Relaxed structures from a DFT study of Si substituting for Mo at the coincidence interface of tetragonal MoSi2(110) with N-terminated wurtzite AlN(000-1)

They can include metastable forms and reference structures, such as a clean host or a free molecule. Learned potentials proposed many of the starting structures, and made any amorphous part.

A slab (Al36Mo26N36Si55, net moment 6.1 μB), relaxed in r2SCAN with the first 30 atoms held:
153
Lattice="9.0347 0 0 4.4959 7.8367 0 0 0 37.78" pbc="T T F"
N 1.298 1.207 13.974
N 8.833 3.816 14.021
N 7.306 6.453 14.024
N 4.281 1.218 14.091
N 7.326 1.229 14.098
N 2.79 3.796 14.084
N 5.795 3.817 14.109
N 4.314 6.432 14.093
N 10.301 6.428 14.138
Al 2.757 0.34 14.695
Al 8.858 0.356 14.735
Al 10.304 2.911 14.682
Al 5.811 0.359 14.801
Al 4.296 2.95 14.805
Al 7.338 2.995 14.759
Al 8.756 5.531 14.757
Al 5.85 5.563 14.759
Al 11.84 5.551 14.793
Si 12.154 7.495 17.202
Mo 0.936 0.997 17.265
Si 7.702 2.291 17.278
Si 9.954 3.616 17.256
Mo 7.682 4.904 17.3
Si 5.426 6.222 17.276
Si 9.951 6.218 17.268
Si 7.698 7.517 17.259
Mo 5.437 1.001 17.413
Si 3.211 2.314 17.371
Si 5.39 3.575 17.36
Mo 3.178 4.898 17.41
N 5.815 0.337 6.5
N 10.325 2.952 6.506
N 5.798 5.564 6.502
N 4.301 2.95 6.748
N 7.311 2.95 6.75
N 11.822 5.565 6.749
N 2.804 0.339 6.754
N 8.824 0.337 6.755
N 8.813 5.565 6.752
Al 4.383 1.169 7.102
Al 7.246 1.169 7.107
Al 1.295 1.293 7.096
Al 2.726 3.784 7.1
Al 8.888 3.782 7.098
Al 5.806 3.906 7.101
Al 4.364 6.392 7.106
Al 7.233 6.392 7.099
Al 10.318 6.52 7.108
N 1.294 1.206 9.039
N 4.314 1.214 9.042
N 7.317 1.212 9.046
N 2.803 3.83 9.041
N 5.807 3.821 9.04
N 8.812 3.826 9.039
N 4.29 6.432 9.046
N 7.308 6.433 9.039
N 10.322 6.437 9.048
Al 2.809 0.339 9.621
Al 8.819 0.335 9.634
Al 4.304 2.952 9.643
Al 7.31 2.951 9.641
Al 10.328 2.956 9.615
Al 5.799 5.561 9.637
Al 8.817 5.567 9.638
Al 5.815 0.338 9.658
Al 11.822 5.565 9.658
N 2.812 0.34 11.526
N 8.813 0.332 11.546
N 10.33 2.957 11.522
N 8.82 5.568 11.546
N 5.814 0.336 11.581
N 4.303 2.951 11.559
N 7.306 2.951 11.557
N 5.797 5.558 11.554
N 11.819 5.566 11.582
Al 1.296 1.209 12.087
Al 8.822 3.825 12.13
Al 7.309 6.438 12.133
Al 4.303 1.213 12.171
Al 7.321 1.215 12.183
Al 2.796 3.818 12.166
Al 5.803 3.821 12.177
Al 4.298 6.434 12.18
Al 10.311 6.432 12.21
Si 4.323 0.34 19.539
Si 8.852 0.348 19.482
Si 2.036 1.633 19.535
Si 6.563 1.639 19.54
Mo 8.827 2.95 19.54
Si 6.575 4.262 19.536
Si 11.087 4.26 19.538
Si 4.293 5.558 19.538
Si 8.804 5.553 19.502
Mo 6.557 6.869 19.539
Mo 4.305 2.947 19.612
Mo 11.078 6.871 19.566
Mo 0.924 0.989 21.805
Mo 5.444 0.99 21.824
Si 3.186 2.299 21.814
Si 7.712 2.301 21.8
Si 5.431 3.599 21.817
Si 9.941 3.596 21.806
Mo 3.174 4.909 21.822
Mo 7.695 4.91 21.809
Si 5.441 6.224 21.8
Si 9.96 6.222 21.795
Si 7.673 7.513 21.805
Si 12.192 7.515 21.796
Si 4.33 0.344 24.078
Si 8.842 0.341 24.066
Si 2.042 1.635 24.069
Si 6.56 1.635 24.073
Mo 8.828 2.944 24.071
Mo 4.308 2.953 24.07
Si 6.581 4.264 24.067
Si 11.092 4.263 24.075
Si 4.291 5.557 24.071
Si 8.809 5.556 24.061
Mo 6.557 6.872 24.069
Mo 11.076 6.864 24.069
Mo 0.924 0.986 26.333
Mo 5.444 0.985 26.317
Si 3.201 2.309 26.343
Si 5.43 3.594 26.313
Si 9.942 3.598 26.331
Mo 3.169 4.917 26.333
Mo 7.69 4.904 26.314
Si 5.433 6.216 26.336
Si 7.688 7.511 26.348
Si 12.186 7.516 26.34
Si 7.693 2.291 26.355
Si 9.947 6.221 26.35
Si 2.058 1.616 28.549
Mo 4.297 2.941 28.528
Si 6.577 4.253 28.547
Si 8.844 0.339 28.598
Mo 8.816 2.945 28.577
Si 11.081 4.277 28.617
Si 8.775 5.521 28.641
Mo 6.569 6.841 28.578
Mo 11.065 6.87 28.577
Si 4.375 0.388 28.667
Si 6.542 1.688 28.729
Si 4.321 5.517 28.669
Si 3.097 2.447 30.649
Mo 1.042 0.993 30.723
Si 9.84 3.623 30.82
Mo 3.092 5.043 30.805
Si 9.94 6.337 30.801
Si 7.708 7.422 30.763
Si 12.19 7.626 30.776
Si 5.353 6.284 30.862
Si 7.814 2.336 31.006

A slab (Al36Mo27N36Si54, net moment 6.1 μB), relaxed in r2SCAN with the first 30 atoms held:
153
Lattice="9.0347 0 0 4.4959 7.8367 0 0 0 37.78" pbc="T T F"
N 1.298 1.207 13.974
N 8.833 3.816 14.021
N 7.306 6.453 14.024
N 4.281 1.218 14.091
N 7.326 1.229 14.098
N 2.79 3.796 14.084
N 5.795 3.817 14.109
N 4.314 6.432 14.093
N 10.301 6.428 14.138
Al 2.757 0.34 14.695
Al 8.858 0.356 14.735
Al 10.304 2.911 14.682
Al 5.811 0.359 14.801
Al 4.296 2.95 14.805
Al 7.338 2.995 14.759
Al 8.756 5.531 14.757
Al 5.85 5.563 14.759
Al 11.84 5.551 14.793
Si 12.154 7.495 17.202
Mo 0.936 0.997 17.265
Si 7.702 2.291 17.278
Si 9.954 3.616 17.256
Mo 7.682 4.904 17.3
Si 5.426 6.222 17.276
Si 9.951 6.218 17.268
Si 7.698 7.517 17.259
Mo 5.437 1.001 17.413
Si 3.211 2.314 17.371
Si 5.39 3.575 17.36
Mo 3.178 4.898 17.41
N 5.815 0.337 6.5
N 10.325 2.952 6.505
N 5.798 5.564 6.502
N 4.301 2.95 6.748
N 7.311 2.95 6.75
N 11.822 5.565 6.749
N 2.804 0.339 6.754
N 8.824 0.337 6.755
N 8.813 5.565 6.752
Al 4.383 1.169 7.102
Al 7.246 1.169 7.107
Al 1.295 1.293 7.095
Al 2.726 3.784 7.099
Al 8.888 3.782 7.097
Al 5.806 3.906 7.101
Al 4.364 6.392 7.105
Al 7.234 6.392 7.099
Al 10.318 6.52 7.108
N 1.294 1.206 9.038
N 4.314 1.214 9.042
N 7.317 1.212 9.046
N 2.803 3.83 9.04
N 5.807 3.82 9.04
N 8.812 3.826 9.038
N 4.29 6.433 9.046
N 7.308 6.433 9.039
N 10.322 6.437 9.047
Al 2.809 0.339 9.621
Al 8.819 0.335 9.634
Al 4.304 2.952 9.643
Al 7.31 2.951 9.641
Al 10.327 2.956 9.615
Al 5.799 5.561 9.637
Al 8.817 5.567 9.637
Al 5.815 0.338 9.658
Al 11.822 5.565 9.658
N 2.812 0.34 11.526
N 8.813 0.332 11.546
N 10.33 2.957 11.522
N 8.819 5.568 11.546
N 5.814 0.336 11.581
N 4.303 2.951 11.559
N 7.306 2.951 11.557
N 5.797 5.557 11.553
N 11.819 5.566 11.581
Al 1.296 1.209 12.087
Al 8.822 3.825 12.129
Al 7.309 6.438 12.132
Al 4.303 1.213 12.171
Al 7.32 1.215 12.183
Al 2.796 3.818 12.166
Al 5.803 3.821 12.177
Al 4.298 6.434 12.18
Al 10.311 6.432 12.21
Si 4.323 0.341 19.538
Si 8.852 0.349 19.48
Si 2.035 1.634 19.534
Si 6.563 1.639 19.538
Mo 8.826 2.95 19.543
Si 6.575 4.263 19.535
Si 11.086 4.261 19.537
Si 4.292 5.557 19.537
Si 8.803 5.553 19.501
Mo 6.556 6.869 19.542
Mo 4.304 2.948 19.614
Mo 11.078 6.871 19.568
Mo 0.924 0.989 21.812
Mo 5.445 0.992 21.828
Si 3.185 2.3 21.813
Si 7.714 2.303 21.8
Si 5.43 3.599 21.817
Si 9.94 3.597 21.807
Mo 3.174 4.909 21.828
Mo 7.693 4.911 21.814
Si 5.44 6.225 21.797
Si 9.96 6.223 21.791
Si 7.672 7.513 21.8
Si 12.192 7.516 21.792
Si 4.328 0.347 24.063
Si 8.843 0.346 24.073
Si 2.038 1.638 24.069
Si 6.566 1.638 24.07
Mo 4.309 2.948 24.078
Mo 8.83 2.943 24.083
Si 6.581 4.263 24.066
Si 11.09 4.261 24.077
Si 4.29 5.558 24.066
Si 8.807 5.555 24.053
Mo 6.556 6.877 24.078
Mo 11.073 6.871 24.072
Mo 5.458 0.998 26.328
Si 3.198 2.312 26.344
Si 5.436 3.606 26.314
Mo 3.173 4.911 26.323
Mo 7.688 4.899 26.321
Si 5.435 6.213 26.327
Si 9.942 6.21 26.311
Si 7.678 7.514 26.328
Si 12.191 7.511 26.335
Mo 0.912 0.992 26.381
Si 7.702 2.296 26.383
Si 9.929 3.593 26.357
Si 4.341 0.384 28.538
Mo 4.291 2.977 28.52
Mo 11.018 6.845 28.513
Si 8.948 0.291 28.636
Si 2.1 1.676 28.611
Si 6.585 4.276 28.573
Si 11.063 4.295 28.586
Si 8.788 5.532 28.619
Mo 6.6 6.869 28.569
Si 6.473 1.722 28.684
Mo 8.806 2.945 28.669
Si 4.335 5.513 28.662
Mo 7.407 0.382 30.594
Mo 3.043 5.107 30.744
Mo 1.245 1.064 30.818
Si 3.198 2.58 30.775
Si 10.016 3.719 30.835
Si 4.979 6.606 30.846
Si 7.642 7.232 30.799
Si 10.003 6.504 30.875
Si 8.142 2.568 31.311

A slab (Al36Mo26N36Si55, net moment 6.1 μB), relaxed in r2SCAN with the first 30 atoms held:
153
Lattice="9.0347 0 0 4.4959 7.8367 0 0 0 37.78" pbc="T T F"
N 1.298 1.207 13.974
N 8.833 3.816 14.021
N 7.306 6.453 14.024
N 4.281 1.218 14.091
N 7.326 1.229 14.098
N 2.79 3.796 14.084
N 5.795 3.817 14.109
N 4.314 6.432 14.093
N 10.301 6.428 14.138
Al 2.757 0.34 14.695
Al 8.858 0.356 14.735
Al 10.304 2.911 14.682
Al 5.811 0.359 14.801
Al 4.296 2.95 14.805
Al 7.338 2.995 14.759
Al 8.756 5.531 14.757
Al 5.85 5.563 14.759
Al 11.84 5.551 14.793
Si 12.154 7.495 17.202
Mo 0.936 0.997 17.265
Si 7.702 2.291 17.278
Si 9.954 3.616 17.256
Mo 7.682 4.904 17.3
Si 5.426 6.222 17.276
Si 9.951 6.218 17.268
Si 7.698 7.517 17.259
Mo 5.437 1.001 17.413
Si 3.211 2.314 17.371
Si 5.39 3.575 17.36
Mo 3.178 4.898 17.41
N 5.815 0.337 6.5
N 10.325 2.952 6.505
N 5.798 5.564 6.502
N 4.301 2.95 6.748
N 7.311 2.95 6.75
N 11.822 5.565 6.749
N 2.804 0.339 6.754
N 8.824 0.337 6.755
N 8.813 5.565 6.752
Al 4.383 1.169 7.102
Al 7.246 1.169 7.107
Al 1.295 1.293 7.095
Al 2.726 3.784 7.099
Al 8.888 3.782 7.097
Al 5.806 3.906 7.101
Al 4.364 6.392 7.106
Al 7.233 6.392 7.099
Al 10.318 6.52 7.108
N 1.294 1.206 9.038
N 4.314 1.214 9.042
N 7.317 1.212 9.047
N 2.803 3.83 9.041
N 5.807 3.82 9.04
N 8.812 3.826 9.038
N 4.29 6.432 9.046
N 7.308 6.433 9.039
N 10.322 6.437 9.047
Al 2.809 0.339 9.621
Al 8.819 0.335 9.634
Al 4.303 2.952 9.643
Al 7.31 2.951 9.641
Al 10.327 2.956 9.615
Al 5.799 5.561 9.637
Al 8.817 5.567 9.637
Al 5.815 0.338 9.658
Al 11.822 5.565 9.658
N 2.812 0.34 11.526
N 8.813 0.332 11.546
N 10.33 2.957 11.522
N 8.819 5.568 11.546
N 5.814 0.336 11.581
N 4.303 2.951 11.559
N 7.306 2.951 11.557
N 5.797 5.557 11.554
N 11.819 5.565 11.581
Al 1.296 1.209 12.087
Al 8.822 3.825 12.129
Al 7.309 6.438 12.132
Al 4.303 1.213 12.171
Al 7.32 1.215 12.183
Al 2.796 3.818 12.166
Al 5.803 3.821 12.177
Al 4.298 6.434 12.18
Al 10.311 6.432 12.21
Si 4.323 0.341 19.538
Si 8.851 0.348 19.479
Si 2.035 1.633 19.533
Si 6.562 1.638 19.538
Mo 8.826 2.95 19.544
Si 6.575 4.263 19.536
Si 11.087 4.261 19.536
Si 4.292 5.558 19.535
Si 8.802 5.553 19.501
Mo 6.556 6.869 19.543
Mo 4.304 2.948 19.614
Mo 11.078 6.871 19.568
Mo 0.923 0.988 21.812
Mo 5.443 0.991 21.829
Si 3.186 2.3 21.813
Si 7.711 2.302 21.795
Si 5.43 3.599 21.818
Si 9.938 3.597 21.799
Mo 3.174 4.909 21.825
Mo 7.693 4.911 21.817
Si 5.442 6.225 21.795
Si 9.959 6.223 21.795
Si 7.673 7.513 21.802
Si 12.19 7.516 21.794
Si 4.328 0.344 24.078
Si 8.842 0.344 24.068
Si 2.038 1.634 24.06
Si 6.556 1.635 24.07
Mo 8.826 2.947 24.078
Mo 4.305 2.954 24.082
Si 6.581 4.263 24.072
Si 11.092 4.266 24.059
Si 4.291 5.56 24.059
Si 8.807 5.556 24.07
Mo 6.557 6.87 24.08
Mo 11.075 6.867 24.074
Mo 5.436 0.996 26.336
Si 3.176 2.301 26.327
Si 7.69 2.298 26.335
Si 5.432 3.592 26.329
Si 9.948 3.605 26.302
Mo 3.183 4.916 26.33
Si 5.446 6.219 26.333
Si 9.956 6.227 26.346
Si 7.675 7.52 26.345
Si 12.192 7.528 26.333
Mo 0.907 1 26.355
Mo 7.7 4.901 26.354
Mo 4.258 2.927 28.546
Si 11.081 4.285 28.52
Si 4.351 5.514 28.541
Mo 6.593 6.822 28.54
Si 4.301 0.33 28.601
Si 8.78 0.397 28.612
Si 2.062 1.604 28.622
Mo 8.851 2.964 28.565
Si 6.576 4.186 28.639
Mo 11.07 6.898 28.559
Si 6.495 1.666 28.72
Si 8.826 5.6 28.652
Mo 4.383 6.799 30.632
Mo 9.58 1.883 30.718
Si 4.524 4.283 30.705
Si 7.014 0.516 30.834
Si 2.976 2.46 30.801
Si 6.786 5.435 30.799
Si 8.981 4.364 30.883
Si 10.931 5.981 30.868
Si 6.75 7.814 30.893

A slab (Al36Mo27N36Si54, net moment 6.1 μB), relaxed in r2SCAN with the first 30 atoms held:
153
Lattice="9.0347 0 0 4.4959 7.8367 0 0 0 37.78" pbc="T T F"
N 1.298 1.207 13.974
N 8.833 3.816 14.021
N 7.306 6.453 14.024
N 4.281 1.218 14.091
N 7.326 1.229 14.098
N 2.79 3.796 14.084
N 5.795 3.817 14.109
N 4.314 6.432 14.093
N 10.301 6.428 14.138
Al 2.757 0.34 14.695
Al 8.858 0.356 14.735
Al 10.304 2.911 14.682
Al 5.811 0.359 14.801
Al 4.296 2.95 14.805
Al 7.338 2.995 14.759
Al 8.756 5.531 14.757
Al 5.85 5.563 14.759
Al 11.84 5.551 14.793
Si 12.154 7.495 17.202
Mo 0.936 0.997 17.265
Si 7.702 2.291 17.278
Si 9.954 3.616 17.256
Mo 7.682 4.904 17.3
Si 5.426 6.222 17.276
Si 9.951 6.218 17.268
Si 7.698 7.517 17.259
Mo 5.437 1.001 17.413
Si 3.211 2.314 17.371
Si 5.39 3.575 17.36
Mo 3.178 4.898 17.41
N 5.815 0.337 6.499
N 10.325 2.952 6.505
N 5.798 5.563 6.502
N 4.301 2.95 6.748
N 7.311 2.95 6.75
N 11.822 5.565 6.749
N 2.804 0.339 6.754
N 8.823 0.337 6.755
N 8.813 5.565 6.752
Al 4.383 1.169 7.102
Al 7.246 1.169 7.107
Al 1.295 1.293 7.095
Al 2.726 3.784 7.099
Al 8.888 3.782 7.097
Al 5.806 3.906 7.101
Al 4.364 6.392 7.105
Al 7.233 6.392 7.099
Al 10.318 6.519 7.108
N 1.294 1.206 9.038
N 4.314 1.214 9.042
N 7.317 1.212 9.046
N 2.803 3.83 9.04
N 5.807 3.82 9.04
N 8.812 3.826 9.038
N 4.29 6.432 9.046
N 7.308 6.433 9.039
N 10.322 6.437 9.047
Al 2.809 0.339 9.621
Al 8.819 0.335 9.634
Al 4.303 2.952 9.643
Al 7.31 2.951 9.641
Al 10.327 2.956 9.615
Al 5.799 5.561 9.637
Al 8.817 5.567 9.637
Al 5.815 0.338 9.658
Al 11.822 5.565 9.658
N 2.812 0.34 11.526
N 8.813 0.332 11.546
N 10.33 2.957 11.522
N 8.819 5.568 11.546
N 5.814 0.336 11.581
N 4.303 2.951 11.559
N 7.306 2.951 11.557
N 5.797 5.557 11.553
N 11.819 5.565 11.581
Al 1.296 1.209 12.087
Al 8.822 3.825 12.129
Al 7.309 6.438 12.132
Al 4.303 1.213 12.171
Al 7.32 1.215 12.182
Al 2.796 3.818 12.166
Al 5.803 3.821 12.177
Al 4.298 6.434 12.18
Al 10.311 6.432 12.21
Si 4.324 0.341 19.537
Si 8.852 0.349 19.478
Si 2.034 1.633 19.532
Si 6.562 1.638 19.537
Mo 8.826 2.95 19.545
Si 6.576 4.264 19.535
Si 11.087 4.262 19.535
Si 4.292 5.558 19.535
Si 8.802 5.553 19.5
Mo 6.557 6.869 19.545
Mo 4.305 2.948 19.616
Mo 11.078 6.871 19.57
Mo 0.922 0.99 21.815
Mo 5.444 0.991 21.831
Si 3.187 2.3 21.812
Si 7.712 2.302 21.794
Si 5.43 3.6 21.816
Si 9.938 3.598 21.796
Mo 3.174 4.911 21.828
Mo 7.695 4.911 21.821
Si 5.442 6.225 21.797
Si 9.959 6.224 21.797
Si 7.673 7.512 21.799
Si 12.19 7.515 21.793
Si 4.326 0.343 24.071
Si 8.843 0.343 24.07
Si 2.039 1.634 24.057
Si 6.556 1.635 24.066
Mo 8.828 2.946 24.085
Mo 4.304 2.953 24.082
Si 6.581 4.266 24.067
Si 11.089 4.265 24.053
Si 4.291 5.558 24.064
Si 8.808 5.557 24.076
Mo 6.558 6.873 24.081
Mo 11.074 6.865 24.084
Mo 5.439 0.991 26.332
Si 3.177 2.296 26.315
Si 7.695 2.303 26.321
Si 5.44 3.599 26.328
Si 9.943 3.601 26.32
Mo 3.182 4.915 26.336
Si 5.458 6.226 26.317
Si 12.177 7.523 26.35
Mo 0.913 0.997 26.363
Mo 7.696 4.909 26.356
Si 9.961 6.226 26.36
Si 7.682 7.513 26.363
Mo 4.274 2.937 28.529
Si 4.36 5.551 28.465
Si 4.316 0.327 28.627
Si 8.813 0.431 28.573
Si 6.473 1.698 28.596
Mo 8.826 2.954 28.561
Si 11.069 4.281 28.552
Mo 6.586 6.833 28.563
Mo 11.098 6.909 28.601
Si 2.102 1.602 28.667
Si 6.598 4.212 28.688
Si 8.805 5.591 28.663
Mo 4.727 4.293 30.646
Mo 4.324 6.826 30.572
Si 7.259 0.846 30.667
Mo 9.665 1.826 30.732
Si 11.329 5.389 30.82
Si 2.81 2.856 30.884
Si 9.131 4.298 30.901
Si 6.958 5.494 30.978
Si 6.706 7.792 31

A slab (Al36Mo26N36Si55, net moment 6.1 μB), relaxed in r2SCAN with the first 30 atoms held:
153
Lattice="9.0347 0 0 4.4959 7.8367 0 0 0 37.78" pbc="T T F"
N 1.298 1.207 13.974
N 8.833 3.816 14.021
N 7.306 6.453 14.024
N 4.281 1.218 14.091
N 7.326 1.229 14.098
N 2.79 3.796 14.084
N 5.795 3.817 14.109
N 4.314 6.432 14.093
N 10.301 6.428 14.138
Al 2.757 0.34 14.695
Al 8.858 0.356 14.735
Al 10.304 2.911 14.682
Al 5.811 0.359 14.801
Al 4.296 2.95 14.805
Al 7.338 2.995 14.759
Al 8.756 5.531 14.757
Al 5.85 5.563 14.759
Al 11.84 5.551 14.793
Si 12.154 7.495 17.202
Mo 0.936 0.997 17.265
Si 7.702 2.291 17.278
Si 9.954 3.616 17.256
Mo 7.682 4.904 17.3
Si 5.426 6.222 17.276
Si 9.951 6.218 17.268
Si 7.698 7.517 17.259
Mo 5.437 1.001 17.413
Si 3.211 2.314 17.371
Si 5.39 3.575 17.36
Mo 3.178 4.898 17.41
N 5.815 0.337 6.499
N 10.325 2.952 6.505
N 5.798 5.564 6.502
N 4.301 2.95 6.748
N 7.311 2.95 6.75
N 11.822 5.565 6.749
N 2.804 0.339 6.754
N 8.823 0.337 6.755
N 8.813 5.565 6.752
Al 4.383 1.169 7.102
Al 7.246 1.169 7.107
Al 1.295 1.293 7.095
Al 2.726 3.784 7.099
Al 8.888 3.782 7.097
Al 5.806 3.906 7.101
Al 4.364 6.392 7.105
Al 7.233 6.392 7.099
Al 10.318 6.52 7.108
N 1.294 1.206 9.038
N 4.314 1.214 9.041
N 7.317 1.212 9.046
N 2.803 3.83 9.04
N 5.807 3.82 9.04
N 8.812 3.826 9.038
N 4.29 6.432 9.046
N 7.308 6.433 9.039
N 10.322 6.437 9.047
Al 2.809 0.339 9.621
Al 8.819 0.335 9.634
Al 4.303 2.952 9.643
Al 7.31 2.951 9.641
Al 10.327 2.956 9.615
Al 5.799 5.561 9.637
Al 8.817 5.567 9.637
Al 5.815 0.338 9.658
Al 11.822 5.565 9.658
N 2.812 0.34 11.526
N 8.813 0.332 11.546
N 10.33 2.957 11.522
N 8.819 5.568 11.546
N 5.814 0.336 11.581
N 4.303 2.951 11.559
N 7.306 2.951 11.557
N 5.797 5.557 11.553
N 11.819 5.565 11.581
Al 1.296 1.209 12.087
Al 8.822 3.825 12.129
Al 7.309 6.439 12.132
Al 4.303 1.213 12.171
Al 7.32 1.215 12.182
Al 2.796 3.818 12.166
Al 5.803 3.821 12.177
Al 4.298 6.434 12.18
Al 10.311 6.432 12.21
Si 4.323 0.34 19.537
Si 8.852 0.348 19.478
Si 2.034 1.633 19.532
Si 6.562 1.637 19.537
Mo 8.826 2.95 19.546
Si 6.575 4.263 19.535
Si 11.088 4.262 19.535
Si 4.291 5.557 19.535
Si 8.802 5.553 19.5
Mo 6.556 6.869 19.546
Mo 4.305 2.947 19.616
Mo 11.078 6.871 19.571
Mo 0.922 0.99 21.815
Mo 5.441 0.99 21.832
Si 3.187 2.301 21.814
Si 7.711 2.302 21.792
Si 5.428 3.599 21.817
Si 9.942 3.599 21.793
Mo 3.176 4.91 21.832
Mo 7.694 4.91 21.821
Si 5.44 6.224 21.797
Si 9.96 6.223 21.797
Si 7.67 7.511 21.801
Si 12.19 7.514 21.793
Si 4.324 0.34 24.065
Si 8.844 0.339 24.066
Si 2.041 1.636 24.059
Si 6.555 1.632 24.056
Mo 8.83 2.946 24.072
Mo 4.306 2.953 24.095
Si 6.573 4.266 24.064
Si 11.095 4.266 24.062
Si 4.292 5.558 24.076
Si 8.807 5.558 24.072
Mo 6.552 6.873 24.083
Mo 11.076 6.863 24.09
Mo 5.443 0.979 26.334
Si 3.203 2.307 26.344
Si 7.707 2.308 26.269
Si 9.956 3.601 26.306
Mo 7.69 4.923 26.324
Si 7.666 7.51 26.339
Mo 0.926 0.978 26.352
Si 5.441 3.604 26.357
Mo 3.182 4.914 26.37
Si 5.448 6.221 26.357
Si 9.952 6.218 26.364
Si 12.175 7.504 26.361
Mo 8.826 2.978 28.446
Si 8.762 0.427 28.537
Si 6.593 1.709 28.491
Si 4.301 0.294 28.557
Si 2.078 1.666 28.578
Mo 4.336 2.911 28.598
Si 11.003 4.285 28.601
Si 4.292 5.455 28.598
Si 8.769 5.56 28.609
Mo 6.53 6.867 28.601
Si 6.678 4.231 28.695
Mo 11.048 6.915 28.678
Mo 4.478 6.959 30.555
Si 5.826 1.078 30.68
Si 8.306 1.6 30.693
Si 10.115 3.071 30.708
Si 5.542 4.521 30.733
Mo 3.084 4.584 30.746
Si 1.975 0.558 30.771
Si 3.693 2.181 31.101
Si 11.093 6.754 31.285

A slab (Al36Mo27N36Si54, net moment 6.1 μB), relaxed in r2SCAN with the first 30 atoms held:
153
Lattice="9.0347 0 0 4.4959 7.8367 0 0 0 37.78" pbc="T T F"
N 1.298 1.207 13.974
N 8.833 3.816 14.021
N 7.306 6.453 14.024
N 4.281 1.218 14.091
N 7.326 1.229 14.098
N 2.79 3.796 14.084
N 5.795 3.817 14.109
N 4.314 6.432 14.093
N 10.301 6.428 14.138
Al 2.757 0.34 14.695
Al 8.858 0.356 14.735
Al 10.304 2.911 14.682
Al 5.811 0.359 14.801
Al 4.296 2.95 14.805
Al 7.338 2.995 14.759
Al 8.756 5.531 14.757
Al 5.85 5.563 14.759
Al 11.84 5.551 14.793
Si 12.154 7.495 17.202
Mo 0.936 0.997 17.265
Si 7.702 2.291 17.278
Si 9.954 3.616 17.256
Mo 7.682 4.904 17.3
Si 5.426 6.222 17.276
Si 9.951 6.218 17.268
Si 7.698 7.517 17.259
Mo 5.437 1.001 17.413
Si 3.211 2.314 17.371
Si 5.39 3.575 17.36
Mo 3.178 4.898 17.41
N 5.815 0.337 6.5
N 10.325 2.952 6.506
N 5.798 5.563 6.502
N 4.301 2.95 6.748
N 7.311 2.95 6.75
N 11.822 5.565 6.749
N 2.804 0.339 6.754
N 8.823 0.337 6.755
N 8.813 5.565 6.752
Al 4.383 1.169 7.102
Al 7.246 1.169 7.107
Al 1.295 1.292 7.095
Al 2.726 3.784 7.099
Al 8.888 3.782 7.097
Al 5.806 3.906 7.101
Al 4.364 6.392 7.106
Al 7.233 6.392 7.099
Al 10.318 6.519 7.108
N 1.294 1.206 9.038
N 4.314 1.214 9.042
N 7.317 1.212 9.046
N 2.803 3.83 9.041
N 5.806 3.82 9.04
N 8.812 3.826 9.039
N 4.29 6.432 9.046
N 7.308 6.433 9.039
N 10.322 6.437 9.048
Al 2.809 0.339 9.621
Al 8.819 0.335 9.634
Al 4.303 2.952 9.643
Al 7.31 2.951 9.641
Al 10.327 2.956 9.615
Al 5.799 5.561 9.637
Al 8.817 5.567 9.637
Al 5.815 0.338 9.658
Al 11.822 5.565 9.658
N 2.812 0.34 11.526
N 8.813 0.332 11.546
N 10.33 2.957 11.522
N 8.819 5.568 11.546
N 5.814 0.336 11.581
N 4.303 2.951 11.559
N 7.306 2.951 11.557
N 5.797 5.557 11.554
N 11.819 5.565 11.582
Al 1.296 1.209 12.087
Al 8.822 3.824 12.129
Al 7.309 6.438 12.132
Al 4.303 1.213 12.172
Al 7.32 1.215 12.183
Al 2.796 3.818 12.166
Al 5.803 3.821 12.177
Al 4.298 6.434 12.18
Al 10.311 6.432 12.21
Si 4.324 0.34 19.537
Si 8.852 0.348 19.477
Si 2.034 1.633 19.531
Si 6.562 1.637 19.537
Mo 8.826 2.95 19.547
Si 6.575 4.264 19.534
Si 11.088 4.262 19.535
Si 4.291 5.558 19.535
Si 8.802 5.553 19.499
Mo 6.556 6.869 19.547
Mo 4.305 2.948 19.616
Mo 11.078 6.871 19.572
Mo 0.923 0.989 21.815
Mo 5.442 0.991 21.833
Si 3.188 2.301 21.811
Si 7.712 2.302 21.792
Si 5.428 3.599 21.816
Si 9.94 3.599 21.795
Mo 3.176 4.909 21.833
Mo 7.693 4.911 21.823
Si 5.44 6.224 21.797
Si 9.96 6.223 21.796
Si 7.671 7.511 21.801
Si 12.189 7.513 21.793
Si 2.043 1.638 24.049
Si 4.328 0.341 24.07
Si 8.843 0.342 24.064
Si 6.557 1.633 24.057
Mo 8.829 2.946 24.073
Mo 4.308 2.951 24.097
Si 6.574 4.265 24.064
Si 11.093 4.265 24.062
Si 4.29 5.557 24.074
Si 8.807 5.557 24.075
Mo 6.554 6.875 24.088
Mo 11.075 6.864 24.088
Mo 0.921 0.992 26.345
Si 3.197 2.306 26.332
Si 7.702 2.312 26.288
Si 9.951 3.606 26.309
Mo 7.689 4.915 26.33
Si 7.666 7.515 26.338
Si 12.178 7.506 26.348
Mo 5.455 0.984 26.351
Si 5.437 3.603 26.358
Mo 3.177 4.913 26.366
Si 5.449 6.216 26.355
Si 9.96 6.221 26.368
Si 8.818 0.333 28.48
Si 6.587 1.76 28.534
Mo 8.82 2.981 28.486
Si 4.333 0.286 28.551
Si 2.102 1.655 28.569
Mo 4.308 2.893 28.604
Si 10.988 4.265 28.607
Si 4.29 5.413 28.591
Si 8.775 5.559 28.588
Mo 6.546 6.875 28.582
Si 6.632 4.294 28.744
Mo 11.082 6.913 28.674
Mo 8.092 1.368 30.633
Mo 4.526 6.837 30.597
Si 5.575 1.346 30.692
Si 1.707 0.698 30.817
Si 9.857 3.17 30.837
Si 5.362 4.083 30.818
Mo 2.96 4.657 30.757
Si 3.438 2.273 31.084
Si 11.162 7.027 31.282
